Relaxed structures: F-43m GaAs(110) on Fm-3m Rb2S(110)

2 cells of GaAs(110) on 1 of Rb2S(110), with [001] along [1-10]; the film is strained by −3.4% and −3.4% in the plane and +2.1% along its normal. The learned potential PET-MAD placed the film on the substrate, for up to three pairs of terminations. DFT then relaxed up to 6 Å on each side of the interface, with the rest of the substrate held and the rest of the film rigid, and the same atoms of each slab alone.

The interface (24 As, 24 Ga, 14 Rb and 7 S atoms), relaxed in r2SCAN+rVV10:
69
Lattice="5.4566 0 0 0 7.7169 0 0 0 56" pbc="T T F"
Rb 2.724 1.824 7.287
Rb 2.725 5.889 7.287
S 5.448 7.713 7.518
S 2.721 3.857 9.964
Rb 5.454 1.948 10.11
Rb 5.452 5.764 10.115
S 0 0 12.795
Rb 2.728 1.929 12.795
Rb 2.728 5.788 12.795
Rb 0 1.929 15.524
S 2.728 3.858 15.524
Rb 0 5.788 15.524
S 0 0 18.252
Rb 2.728 1.929 18.252
Rb 2.728 5.788 18.252
Rb 0.09 2.047 20.863
S 2.74 3.836 20.909
Rb 5.396 5.803 21.068
Rb 3.068 1.029 22.908
S 0.404 7.681 23.689
Rb 1.408 4.386 24.074
As 3.623 2.212 25.847
As 3.587 6.056 25.845
Ga 5.078 0.236 25.858
Ga 4.717 4.147 26.622
As 0.969 0.247 27.937
Ga 2.449 2.122 27.992
Ga 2.453 6.087 28.002
As 1.077 4.108 28.144
Ga 5.181 0.253 30.054
As 3.734 2.162 30.07
Ga 5.131 4.107 30.129
As 3.739 6.055 30.076
As 1.022 0.251 32.125
Ga 2.432 2.179 32.125
As 1.022 4.109 32.125
Ga 2.432 6.037 32.125
Ga 5.16 0.25 34.165
As 3.751 2.18 34.165
Ga 5.16 4.108 34.165
As 3.751 6.038 34.165
As 1.022 0.251 36.206
Ga 2.432 2.179 36.206
As 1.022 4.109 36.206
Ga 2.432 6.037 36.206
Ga 5.16 0.25 38.246
As 3.751 2.18 38.246
Ga 5.16 4.108 38.246
As 3.751 6.038 38.246
As 1.022 0.251 40.286
Ga 2.432 2.179 40.286
As 1.022 4.109 40.286
Ga 2.432 6.037 40.286
Ga 5.16 0.25 42.327
As 3.751 2.18 42.327
Ga 5.16 4.108 42.327
As 3.751 6.038 42.327
Ga 2.416 2.178 44.34
Ga 2.416 6.036 44.34
As 0.996 0.249 44.388
As 0.996 4.107 44.388
As 3.751 2.175 46.37
As 3.751 6.033 46.37
Ga 5.179 0.246 46.506
Ga 5.179 4.104 46.506
Ga 2.012 2.172 48.022
Ga 2.012 6.03 48.022
As 0.807 0.242 48.724
As 0.807 4.101 48.724

The slab of Fm-3m Rb2S(110) alone (14 Rb and 7 S atoms), relaxed in r2SCAN+rVV10:
21
Lattice="5.4566 0 0 0 7.7169 0 0 0 30.24" pbc="T T F"
Rb 2.724 1.824 6.885
Rb 2.725 5.889 6.885
S 5.448 7.713 7.116
S 2.721 3.857 9.562
Rb 5.454 1.948 9.708
Rb 5.452 5.764 9.713
S 0 0 12.393
Rb 2.728 1.929 12.393
Rb 2.728 5.788 12.393
Rb 0 1.929 15.121
S 2.728 3.858 15.121
Rb 0 5.788 15.121
S 0 0 17.85
Rb 2.728 1.929 17.85
Rb 2.728 5.788 17.85
Rb 0.004 1.949 20.53
Rb 0 5.764 20.527
S 2.729 3.857 20.685
S 5.456 7.712 23.123
Rb 2.731 5.885 23.346
Rb 2.731 1.816 23.355

The strained slab of F-43m GaAs(110) alone (24 As and 24 Ga atoms), relaxed in r2SCAN+rVV10:
48
Lattice="5.4566 0 0 0 7.7169 0 0 0 36" pbc="T T F"
As 3.53 2.176 6.489
As 3.53 6.035 6.489
Ga 4.736 0.247 7.199
Ga 4.736 4.105 7.199
Ga 2.448 2.178 8.71
Ga 2.448 6.036 8.71
As 1.015 0.248 8.85
As 1.015 4.107 8.85
As 3.714 2.179 10.826
As 3.714 6.037 10.826
Ga 5.137 0.25 10.886
Ga 5.137 4.108 10.886
As 1.015 0.251 12.899
Ga 2.425 2.18 12.899
As 1.015 4.11 12.899
Ga 2.425 6.038 12.899
Ga 5.153 0.25 14.94
As 3.744 2.18 14.94
Ga 5.153 4.109 14.94
As 3.744 6.039 14.94
As 1.015 0.251 16.98
Ga 2.425 2.18 16.98
As 1.015 4.11 16.98
Ga 2.425 6.038 16.98
Ga 5.153 0.25 19.021
As 3.744 2.18 19.021
Ga 5.153 4.109 19.021
As 3.744 6.039 19.021
As 1.015 0.251 21.061
Ga 2.425 2.18 21.061
As 1.015 4.11 21.061
Ga 2.425 6.038 21.061
Ga 5.153 0.25 23.102
As 3.744 2.18 23.102
Ga 5.153 4.109 23.102
As 3.744 6.039 23.102
Ga 2.409 2.178 25.115
Ga 2.409 6.037 25.115
As 0.989 0.25 25.163
As 0.989 4.108 25.163
As 3.744 2.175 27.145
As 3.744 6.034 27.145
Ga 5.171 0.246 27.28
Ga 5.171 4.105 27.28
Ga 2.005 2.172 28.797
Ga 2.005 6.031 28.797
As 0.799 0.243 29.499
As 0.799 4.101 29.499
